Relaxed crystal structures

Mo2O4(P2O7) (P21/m), relaxed in r2SCAN+rVV10:
{"group": "P2_1/m", "cell": {"a": 7.686, "b": 6.276, "c": 8.248, "beta": 103.1}, "sites": [["Mo", "2e", 0.0981, 0.25, 0.2884], ["Mo", "2e", 0.602, 0.25, 0.2826], ["P", "2e", 0.081, 0.75, 0.1498], ["P", "2e", 0.4875, 0.75, 0.1521], ["O", "2e", 0.278, 0.75, 0.1237], ["O", "4f", 0.0612, 0.5556, 0.2551], ["O", "4f", 0.5577, 0.5564, 0.2596], ["O", "2e", 0.044, 0.25, 0.0168], ["O", "2e", 0.4685, 0.25, 0.015], ["O", "2e", 0.3246, 0.25, 0.2888], ["O", "2e", 0.8086, 0.25, 0.229], ["O", "2e", 0.0965, 0.25, 0.4907], ["O", "2e", 0.6587, 0.25, 0.4909]]}

PbP2O7 (P21), relaxed in r2SCAN+rVV10:
{"group": "P2_1", "cell": {"a": 4.945, "b": 8.26, "c": 7.204, "beta": 110.24}, "sites": [["Pb", "2a", 0.2152, 0.25, 0.2233], ["P", "2a", 0.8037, 0.4749, 0.411], ["P", "2a", 0.5895, 0.0689, 0.9812], ["O", "2a", 0.3823, 0.0597, 0.0961], ["O", "2a", 0.781, 0.2179, 0.0288], ["O", "2a", 0.2483, 0.4098, 0.9965], ["O", "2a", 0.0776, 0.4463, 0.3633], ["O", "2a", 0.6429, 0.3172, 0.4114], ["O", "2a", 0.8843, 0.5669, 0.6034], ["O", "2a", 0.598, 0.594, 0.2481]]}

TiP2O7 (P21), relaxed in r2SCAN+rVV10:
{"group": "P2_1", "cell": {"a": 4.826, "b": 7.92, "c": 7.016, "beta": 106.57}, "sites": [["Ti", "2a", 0.2146, 0.25, 0.2297], ["P", "2a", 0.7696, 0.489, 0.3905], ["P", "2a", 0.6054, 0.0675, 0.9944], ["O", "2a", 0.4115, 0.071, 0.1309], ["O", "2a", 0.8414, 0.1996, 0.0482], ["O", "2a", 0.2768, 0.3919, 0.0192], ["O", "2a", 0.0387, 0.4387, 0.3349], ["O", "2a", 0.5798, 0.3376, 0.3997], ["O", "2a", 0.8448, 0.5945, 0.5783], ["O", "2a", 0.587, 0.6159, 0.2245]]}

TlPO4 (Pnma), relaxed in r2SCAN:
{"group": "Pnma", "cell": {"a": 9.123, "b": 7.232, "c": 4.874}, "sites": [["Tl", "4a", 0, 0, 0], ["P", "4c", 0.1776, 0.25, 0.4833], ["O", "4c", 0.1255, 0.25, 0.786], ["O", "4c", 0.3486, 0.25, 0.4628], ["O", "8d", 0.1266, 0.0694, 0.3513]]}

CrMoO4(P2O7) (P21/m), relaxed in r2SCAN+rVV10:
{"group": "P2_1/m", "cell": {"a": 7.585, "b": 6.15, "c": 8.21, "beta": 103.86}, "sites": [["Mo", "2e", 0.1105, 0.25, 0.2928], ["Cr", "2e", 0.6118, 0.25, 0.2738], ["P", "2e", 0.0838, 0.75, 0.1463], ["P", "2e", 0.498, 0.75, 0.1503], ["O", "2e", 0.2831, 0.75, 0.124], ["O", "4f", 0.0609, 0.5557, 0.2543], ["O", "4f", 0.5679, 0.5518, 0.2597], ["O", "2e", 0.0458, 0.25, 0.0213], ["O", "2e", 0.4625, 0.25, 0.0196], ["O", "2e", 0.3387, 0.25, 0.3024], ["O", "2e", 0.7985, 0.25, 0.2165], ["O", "2e", 0.0926, 0.25, 0.4923], ["O", "2e", 0.6715, 0.25, 0.4686]]}
